Relaxed structures: amorphous Ge45Si15Se40

A learned potential made each cell by melting and quenching, and DFT then relaxed it at 0 K.

A cell of the glass, with its volume free (45 Ge, 40 Se and 15 Si atoms), relaxed in r2SCAN+rVV10:
100
Lattice="13.5724 0 0 0 13.5724 0 0 0 13.5724" pbc="T T T"
Ge 12.552 3.864 0.147
Ge 10.357 11.442 0.127
Si 3.782 4.961 0.24
Ge 6.086 1.707 0.309
Ge 4.654 9.618 0.329
Ge 1.096 10.544 0.364
Se 2.749 12.357 0.395
Se 3.834 2.668 0.466
Si 8.694 4.433 0.756
Se 9.869 0.124 0.938
Se 13.557 1.711 1.019
Si 10.55 7.46 0.955
Ge 2.294 8.19 1.216
Se 6.58 8.318 1.556
Ge 10.681 3.722 1.855
Ge 10.203 9.688 1.858
Se 13.181 11.924 1.86
Ge 13.493 8.226 2.08
Ge 6.622 11.999 2.142
Se 6.924 4.561 2.246
Se 3.332 5.854 2.268
Ge 1.897 2.63 2.447
Si 6.69 0.788 2.461
Si 7.936 9.982 2.547
Si 10.91 5.983 2.747
Ge 12.266 10.069 3.322
Se 2.71 0.49 3.392
Se 13.069 6.269 3.463
Ge 5.242 7.193 3.501
Se 3.147 8.654 3.688
Se 8.524 0.853 3.931
Ge 4.869 1.297 4.026
Ge 9.884 2.893 4.02
Si 8.17 4.567 4.188
Se 9.293 6.543 4.357
Ge 5.727 11.647 4.504
Se 4.513 3.595 4.587
Ge 1.173 11.805 4.732
Ge 7.601 10.037 4.889
Ge 3.502 10.718 4.94
Se 13.213 1.342 4.991
Ge 0.858 3.451 5.194
Si 11.382 2.429 5.918
Ge 6.601 3.843 5.871
Ge 5.736 0.14 5.969
Se 11.076 12.397 5.958
Se 12.361 4.533 6.24
Ge 6.331 8.323 6.225
Si 9.576 10.629 6.227
Se 10.948 8.782 6.406
Ge 7.747 1.567 6.485
Se 3.513 5.877 6.662
Ge 4.379 9.659 7.023
Ge 2.844 3.406 7.069
Ge 5.977 5.92 7.125
Se 1.149 11.485 7.102
Se 0.513 7.881 7.388
Se 3.94 0.139 7.551
Si 12.658 12.13 7.733
Ge 2.889 7.878 7.94
Ge 10.456 1.287 8.014
Se 9.038 5.55 7.951
Se 8.431 11.257 8.093
Ge 9.735 7.844 8.246
Ge 7.542 9.053 8.274
Se 12.75 0.578 8.692
Ge 4.968 11.776 8.67
Ge 12.592 5.039 8.819
Se 7.183 2.013 9.098
Se 1.257 3.813 9.217
Si 13.181 8.669 9.325
Ge 7.094 5.915 9.387
Se 12.173 10.747 9.515
Se 10.925 3.283 9.763
Se 11.37 7.41 10.024
Ge 6.57 13.475 10.052
Se 4.274 3.323 10.245
Si 2.966 7.3 10.259
Ge 6.831 8.234 10.446
Se 3.454 11.021 10.455
Ge 6.598 3.822 10.65
Si 2.7 4.97 10.598
Se 8.944 12.953 10.784
Se 1.744 0.792 10.979
Se 1.082 8.365 11.071
Se 8.768 9.125 11.617
Ge 4.739 8.061 11.803
Si 3.217 12.861 11.825
Ge 11.657 2.301 11.869
Ge 5.443 0.017 12.221
Ge 13.371 0.531 12.349
Ge 9.521 1.198 12.388
Si 8.389 11.231 12.358
Ge 7.766 2.966 12.678
Se 1.783 5.168 12.721
Se 5.569 5.843 12.744
Ge 12.72 11.696 12.889
Se 9.214 6.253 13.055
Ge 6.166 11.518 13.297
Se 12.537 7.665 13.464

A cell of the glass, with its volume free (45 Ge, 40 Se and 15 Si atoms), relaxed in r2SCAN+rVV10:
100
Lattice="13.6709 0 0 0 13.6709 0 0 0 13.6709" pbc="T T T"
Ge 11.729 4.447 0.073
Ge 9.794 11.965 0.096
Ge 9.675 3.19 0.396
Ge 7.217 11.904 0.361
Se 3.294 13.529 0.407
Ge 12.877 1.036 0.51
Se 2.032 3.869 0.79
Se 10.476 0.942 0.925
Ge 10.976 6.538 1.067
Se 4.737 10.315 1.137
Ge 11.651 10.611 1.144
Si 13.513 3.274 1.158
Ge 0.388 10.881 2
Si 4.239 12.278 2.034
Ge 6.141 3.635 2.127
Se 0.857 7.252 2.134
Si 8.53 4.137 2.305
Se 8.889 6.436 2.288
Se 4.465 7.333 2.3
Se 13.324 13.277 2.367
Si 12.414 6.704 2.922
Se 6.119 13.409 2.892
Ge 1.929 0.746 3.248
Ge 4.582 1.771 3.176
Se 13.404 3.009 3.4
Si 5.126 5.428 3.406
Se 6.972 9.775 3.681
Se 10.779 10.301 3.672
Se 2.808 12.121 3.826
Si 5.315 8.245 4.187
Ge 9.771 3.613 4.267
Se 3.134 4.714 4.294
Ge 12.041 4.739 4.386
Si 11.749 8.295 4.446
Se 9.89 1.195 4.62
Ge 13.016 11.284 4.61
Ge 5.895 11.766 4.984
Se 6.376 6.418 5.096
Se 0.119 8.942 5.312
Se 4.904 1.591 5.638
Se 1.029 0.726 5.687
Se 3.863 9.14 5.688
Ge 8.063 9.342 5.969
Se 8.331 11.875 5.987
Se 8.429 4.062 6.228
Se 10.678 7.346 6.184
Ge 3.594 3.471 6.273
Si 9.204 1.956 6.668
Ge 12.778 4.177 6.722
Ge 1.24 2.895 6.768
Ge 2.924 13.045 6.862
Ge 12.506 12.227 6.989
Ge 5.729 9.443 7.221
Se 2.257 6.448 7.511
Ge 12.603 8.406 7.511
Se 1.002 11.156 7.657
Ge 11.222 2.486 7.82
Se 7.475 1.1 7.938
Ge 13.569 6.157 8.005
Se 4.986 4.088 8.129
Se 10.781 10.852 8.072
Ge 7.52 12.405 8.182
Se 5.255 11.56 8.345
Ge 12.522 0.52 8.47
Se 7.781 6.743 8.733
Ge 0.912 1.791 8.907
Si 3.967 5.973 8.967
Si 5.638 7.75 8.996
Se 2.821 0.397 9.323
Si 0.512 10.85 9.925
Si 11.812 10.401 10.093
Ge 10.598 2.784 10.205
Se 2.009 9.085 10.184
Se 8.219 3.134 10.354
Ge 12.964 6.358 10.389
Ge 8.279 11.743 10.451
Si 8.891 7.461 10.604
Ge 11.415 0.453 10.658
Ge 11.255 8.142 10.873
Se 5.425 8.903 10.959
Ge 0.502 2.675 11.138
Ge 1.654 12.626 11.138
Ge 7.735 9.456 11.169
Ge 3.25 5.705 11.295
Ge 12.236 4.242 11.359
Ge 10.523 12.002 11.392
Ge 1.307 7.23 11.551
Se 6.706 12.918 11.791
Ge 13.499 0.468 11.917
Se 4.695 2.442 12.041
Ge 2.542 3.539 12.131
Si 8.067 3.992 12.424
Se 8.634 6.24 12.544
Ge 3.575 11.495 12.628
Se 4.973 6.101 12.906
Si 5.823 3.99 13.33
Se 1.032 10.544 13.275
Ge 11.495 8.509 13.391
Se 8.205 9.611 13.485
Ge 0.294 8.176 13.592

A cell of the glass, with its volume free (45 Ge, 40 Se and 15 Si atoms), relaxed in r2SCAN+rVV10:
100
Lattice="13.7235 0 0 0 13.7235 0 0 0 13.7235" pbc="T T T"
Se 0.13 3.71 -0.001
Ge 4.912 7.982 0.357
Si 13.439 10.922 0.59
Se 8.963 13.457 0.708
Se 3.436 4.999 0.812
Si 5.202 0.552 0.867
Se 6.365 2.49 0.999
Se 2.531 8.665 1.026
Se 2.919 0.921 1.06
Se 12.117 9.12 1.147
Si 11.15 13.144 1.354
Ge 10.335 2.904 1.481
Ge 2.781 12.03 1.517
Se 9.545 6.896 1.644
Si 6.989 11.019 1.875
Ge 8.3 1.602 2.179
Se 12.014 1.348 2.251
Se 6.038 8.994 2.46
Se 0.5 11.979 2.474
Ge 10.725 5.077 2.688
Se 0.543 6.345 2.704
Ge 5.787 12.887 2.825
Si 2.606 5.28 2.863
Si 11.119 11.622 3.206
Se 8.94 10.606 3.299
Ge 12.469 9.592 3.518
Ge 13.069 4.318 3.566
Se 6.809 4.381 3.662
Se 2.413 3.182 3.774
Ge 3.747 9.363 3.926
Se 3.731 12.203 3.851
Se 3.992 6.566 4.172
Ge 0.988 8.579 4.174
Ge 7.349 0.434 4.257
Ge 9.005 4.907 4.532
Se 10.92 8.115 4.752
Se 11.014 12.87 5.124
Ge 8.702 12.275 5.173
Se 10.046 2.951 5.556
Si 5.766 3.773 5.644
Se 7.449 8.674 5.714
Ge 3.366 3.646 5.935
Se 12.858 5.064 5.964
Ge 0.662 6.955 6.068
Ge 6.691 1.711 6.315
Ge 2.868 6 6.306
Ge 13.287 2.523 6.387
Ge 8.371 6.444 6.416
Ge 4.95 9.058 6.354
Se 0.784 10.434 6.438
Si 11.284 8.493 6.975
Ge 8.278 10.604 7.106
Se 2.254 13.639 7.172
Si 8.777 2.311 7.343
Ge 6.341 5.375 7.264
Ge 1.879 2.327 7.414
Ge 13.59 12.465 7.61
Ge 4.59 6.986 7.702
Ge 13.59 8.576 7.706
Se 10.251 6.632 7.892
Se 10.553 10.423 7.901
Se 9.535 0.283 8.156
Ge 5.702 0.759 8.331
Ge 4.687 10.573 8.356
Se 12.111 2.506 8.577
Ge 3.941 12.892 8.795
Se 9 3.61 9.237
Ge 6.984 10.124 9.21
Ge 6.792 4.498 9.44
Si 7.675 0.029 9.5
Se 0.865 5.295 9.46
Si 0.843 9.457 9.728
Ge 1.857 2.851 9.821
Ge 3.23 9.287 9.875
Se 0.321 11.671 9.925
Ge 8.615 8.206 10.032
Ge 5.464 2.542 10.092
Si 13.295 3.453 10.228
Ge 4.28 7.04 10.192
Se 8.294 11.777 10.404
Ge 6.759 6.576 10.73
Ge 2.675 5.448 11.3
Ge 3.63 13.169 11.294
Se 7.254 1.359 11.451
Ge 3.566 3.05 11.624
Se 0.196 8.527 11.729
Ge 3.283 10.794 11.798
Se 11.318 6.135 11.936
Si 12.132 3.987 12.28
Ge 1.993 1.132 12.399
Se 9.178 8.829 12.393
Se 5.446 9.866 12.478
Ge 5.823 13.256 12.491
Se 10.352 2.649 12.781
Se 7.363 5.59 12.868
Si 9.368 6.681 13.098
Si 1.489 9.9 13.121
Se 12.16 12.433 13.139
Ge 7.424 11.368 13.156
Ge 1.34 5.98 13.469

A cell of the glass, with its volume free (45 Ge, 40 Se and 15 Si atoms), relaxed in r2SCAN+rVV10:
100
Lattice="13.6746 0 0 0 13.6746 0 0 0 13.6746" pbc="T T T"
Se 6.366 7.658 0.239
Ge 7.604 11.095 0.194
Ge 4.966 1.373 0.368
Se 1.506 3.225 0.407
Ge 10.684 8.276 0.988
Ge 8.267 8.884 1.109
Ge 1.328 11.133 1.056
Ge 6.917 5.56 1.326
Ge 3.756 10.691 1.257
Si 2.772 1.644 1.433
Ge 11.5 10.603 1.537
Ge 1.104 13.55 1.496
Se 8.437 2.811 1.62
Se 4.84 4.383 1.843
Se 1.639 6.817 1.809
Si 6.829 1.231 1.982
Ge 7.68 12.619 2.117
Ge 12.044 4.322 2.194
Ge 11.341 0.905 2.733
Ge 10.104 12.359 2.694
Se 4.082 12.652 2.675
Ge 11.403 6.745 2.878
Ge 13.551 7.924 3.043
Se 3.876 9.004 3.002
Ge 13.579 10.367 2.952
Ge 10.051 3.475 3.535
Ge 7.629 8.717 3.47
Ge 13.506 0.009 3.612
Si 6.033 12.008 3.734
Ge 3.29 2.129 3.777
Ge 7.354 6.305 3.774
Ge 1.648 5.625 3.861
Ge 3.759 4.52 4.039
Ge 5.693 1.589 4.135
Si 5.646 9.776 4.233
Ge 13.482 3.986 4.36
Ge 1.03 1.793 4.746
Se 10.267 1.618 4.944
Se 9.6 11.487 4.977
Ge 13.611 11.683 5.036
Se 9.148 5.4 5.145
Ge 9.24 9.043 5.209
Ge 5.689 5.24 5.287
Ge 10.967 7.162 5.359
Se 1.27 7.546 5.382
Se 6.26 13.399 5.501
Se 6.713 3.106 5.658
Ge 2.304 11.964 5.97
Ge 11.548 12.38 6.334
Se 12.786 4.559 6.611
Ge 5.546 9.379 6.63
Se 1.888 0.73 6.922
Se 2.681 4.572 7.102
Si 0.822 5.957 7.088
Se 7.843 8.914 7.177
Ge 4.766 5.88 7.534
Se 5.218 11.528 7.831
Ge 3.778 8.161 7.902
Se 11.593 10.39 7.878
Se 1.467 11.243 8.407
Se 10.117 6.559 8.555
Se 0.219 7.309 8.835
Si 0.778 13.468 8.782
Se 8.091 3.257 8.873
Se 5.206 1.203 9.037
Se 12.24 0.118 9.188
Se 8.27 12.843 9.178
Si 3.619 11.459 9.402
Ge 5.774 4.373 9.498
Si 11.622 11.609 9.782
Si 9.185 5.07 9.874
Se 5.341 8.324 9.904
Ge 10.804 8.302 10.284
Si 3.769 13.619 10.319
Se 12.806 3.859 10.378
Se 1.671 0.733 10.65
Si 0.286 5.832 10.622
Ge 6.797 0.298 10.666
Se 2.399 5.039 10.708
Si 9.439 11.557 10.679
Se 7.351 6.006 10.95
Se 8.657 9.453 10.915
Si 4.129 9.859 11.078
Ge 8.052 2.337 11.244
Se 13.112 10.588 11.191
Si 10.737 4.06 11.316
Se 10.316 1.86 11.674
Ge 3.975 6.764 11.759
Se 2.463 8.694 12.101
Ge 5.043 13.285 12.318
Se 4.859 3.231 12.373
Si 11.094 7.174 12.508
Se 13.4 6.84 12.583
Ge 7.192 4.244 12.725
Se 9.216 12.521 12.752
Ge 5.303 10.936 12.933
Se 10.287 5.097 13.308
Ge 12.94 11.535 13.378
Se 13 0.239 13.518
Ge 3.217 4.906 13.594

A cell of the glass, with its volume free (45 Ge, 40 Se and 15 Si atoms), relaxed in r2SCAN+rVV10:
100
Lattice="13.6861 0 0 0 13.6861 0 0 0 13.6861" pbc="T T T"
Se 1.239 8.387 0.039
Se 3.876 11.99 0.094
Si 0.418 2.228 0.313
Se 9.638 11.827 0.889
Se 6.834 9.649 1.099
Se 10.214 2.232 1.388
Se 12.011 6.268 1.443
Se 7.327 4.838 1.457
Ge 9.977 7.539 1.476
Si 7.347 11.803 1.543
Se 2.903 4.847 1.612
Ge 12.235 12.699 1.92
Ge 10.221 9.873 2.235
Se 13.476 2.811 2.422
Si 8.555 3.258 2.545
Se 3.314 1.575 2.804
Se 12.463 10.341 2.776
Si 1.902 3.378 3.044
Ge 8.521 6.241 3.031
Se 5.123 7.919 3.144
Se 7.134 1.585 3.185
Se 0.856 7.712 3.653
Ge 7.427 11.909 4.003
Se 3.784 11.966 3.956
Se 9.519 4.429 4.244
Ge 8.74 9.888 4.195
Se 10.685 0.604 4.37
Ge 7.233 7.866 4.364
Se 5.157 4.142 4.535
Si 2.816 0.256 4.591
Si 8.431 0.329 4.613
Se 0.519 0.275 4.661
Ge 4.409 6.381 4.837
Se 1.327 4.181 5.142
Si 2.029 6.368 5.105
Si 0.012 8.7 5.534
Ge 5.534 11.619 5.578
Se 1.11 10.728 5.724
Se 10.202 10.577 6.016
Se 10.511 6.802 6.221
Ge 5.987 7.301 6.401
Si 11.547 8.783 6.483
Ge 11.437 0.584 6.701
Ge 3.685 0.982 6.703
Ge 7.712 1.124 6.743
Ge 4.673 3.272 6.735
Ge 0.056 12.876 6.78
Ge 5.083 9.532 7.013
Se 1.263 7.382 7.102
Ge 12.372 2.969 7.17
Ge 5.717 13.424 7.299
Ge 2.534 9.637 7.537
Ge 7.21 5.67 7.793
Se 9.428 13.421 7.821
Ge 6.867 3.176 7.867
Se 3.531 5.032 7.943
Ge 1.926 0.172 8.25
Ge 9.303 6.858 8.361
Se 12.237 9.19 8.603
Se 10.383 3.188 8.729
Ge 0.555 2.14 8.848
Ge 10.436 10.824 8.909
Ge 8.465 9.2 9.147
Ge 5.934 9.716 9.319
Se 12.825 5.856 9.494
Ge 5.402 12.14 9.49
Ge 2.375 3.702 9.565
Si 10.63 5.263 9.663
Ge 1.543 10.155 9.859
Se 6.464 6.318 10.007
Ge 2.954 12.321 9.986
Ge 10.996 0.518 10.202
Se 4.298 2.225 10.186
Ge 7.019 2.169 10.218
Se 3.248 8.386 10.197
Se 11.455 11.916 10.762
Ge 13.253 1.343 10.926
Ge 7.293 4.399 11.352
Ge 2.1 5.015 11.635
Se 6.91 12.271 11.573
Se 8.43 9.222 11.656
Se 9.317 1.204 11.823
Ge 4.989 5.118 11.807
Ge 9.536 5.167 11.829
Ge 13.388 5.374 11.766
Ge 5.962 9.676 12.249
Si 2.846 13.349 12.213
Ge 2.783 7.288 12.276
Se 11.64 8.683 12.261
Si 3.93 1.731 12.435
Ge 12.675 3.169 12.386
Si 0.633 0.177 12.807
Ge 9.641 7.44 12.751
Ge 10.344 3.101 12.879
Se 4.96 7.077 13.278
Si 13.002 7.2 13.263
Ge 2.436 3.39 13.415
Se 5.886 1.564 13.618
Se 13.448 11.935 13.589
Si 5.977 12.943 13.575

A cell of the glass, with its volume free (45 Ge, 40 Se and 15 Si atoms), relaxed in r2SCAN+rVV10:
100
Lattice="13.6769 0 0 0 13.6769 0 0 0 13.6769" pbc="T T T"
Ge 0.435 0.748 0.055
Ge 6.146 3.762 0.093
Ge 4.067 9.348 0.175
Ge 6.165 13.608 0.187
Se 7.642 1.904 0.44
Ge 3.736 3.035 0.527
Se 8.782 6.634 0.469
Se 12.297 12.936 0.543
Se 4.589 6.876 0.584
Ge 3.841 0.587 0.76
Se 11.485 8.979 0.768
Ge 7.793 10.309 0.877
Ge 11.913 5.797 1.319
Se 0.963 6.146 1.319
Ge 6.752 5.777 1.377
Si 9.366 8.595 1.572
Si 5.685 10.159 2.021
Ge 7.745 12.648 1.982
Ge 0.717 2.029 2.173
Se 0.91 10.29 2.312
Ge 12.436 3.594 2.419
Si 13.12 12.001 2.463
Ge 13.114 8.361 2.641
Ge 2.822 3.287 2.805
Ge 3.373 13.403 3.039
Se 10.334 2.664 3.072
Ge 5.502 12.172 3.338
Ge 1.712 5.332 3.537
Se 11.145 11.547 3.545
Ge 0.865 13.664 3.493
Ge 6.589 6.431 3.741
Se 6.5 2.171 3.874
Ge 9.386 8.372 3.984
Ge 5.947 8.779 3.973
Ge 4.12 1.762 4.192
Se 3.542 8.79 4.26
Se 8.85 6.04 4.442
Ge 11.642 9.329 4.426
Se 13.214 4.696 4.565
Si 3.19 6.69 4.992
Se 4.976 5.281 5.115
Si 7.781 9.433 5.409
Se 8.225 11.605 5.36
Ge 10.382 2.995 5.464
Si 0.209 0.679 5.701
Se 9.287 0.852 5.927
Ge 5.648 11.718 5.883
Si 7.142 1.725 6.046
Se 2.715 12.028 6.019
Ge 12.733 2.727 6.151
Se 12.409 12.728 6.393
Se 3.832 2.003 6.585
Se 1.004 9.025 6.691
Ge 12.156 9.225 6.924
Ge 2.039 0.369 7.184
Ge 5.636 0.325 7.299
Se 7.097 3.629 7.332
Ge 9.394 4.62 7.264
Ge 2.444 7.009 7.263
Se 7.961 8.311 7.4
Se 11.65 6.981 7.665
Si 2.339 10.65 7.783
Se 1.429 5.092 8.115
Se 4.457 9.845 8.18
Ge 9.332 0.596 8.543
Ge 12.747 3.281 8.601
Ge 11.634 13.111 8.677
Ge 11.381 10.557 8.896
Se 7.484 11.706 8.906
Se 10.285 2.898 8.99
Ge 8.953 9.83 8.997
Se 5.553 6.473 9.091
Si 3.754 7.879 9.067
Ge 6.467 1.806 9.417
Ge 13.427 0.978 9.458
Se 1.283 11.466 9.556
Ge 2.204 0.144 9.698
Si 12.22 7.104 9.882
Se 4.191 2.913 10.091
Ge 0.688 6.033 10.209
Se 12.43 9.264 10.634
Si 5.009 4.92 10.715
Se 10.646 5.908 11.066
Ge 2.437 7.606 11.082
Se 8.662 8.711 11.114
Si 7.674 12.25 11.119
Se 5.793 13.506 11.436
Ge 8.789 2.009 11.569
Ge 13.162 1.845 11.742
Ge 0.296 4.184 11.75
Se 7.045 4.709 11.719
Se 9.627 13.283 11.659
Se 5.1 9.873 11.771
Si 7.333 10.212 12.198
Si 3.652 5.987 12.295
Si 11.891 4.852 12.708
Se 1.815 9.154 12.793
Se 11.058 2.628 12.883
Se 2.307 13.067 13.068
Ge 2.063 4.585 13.335
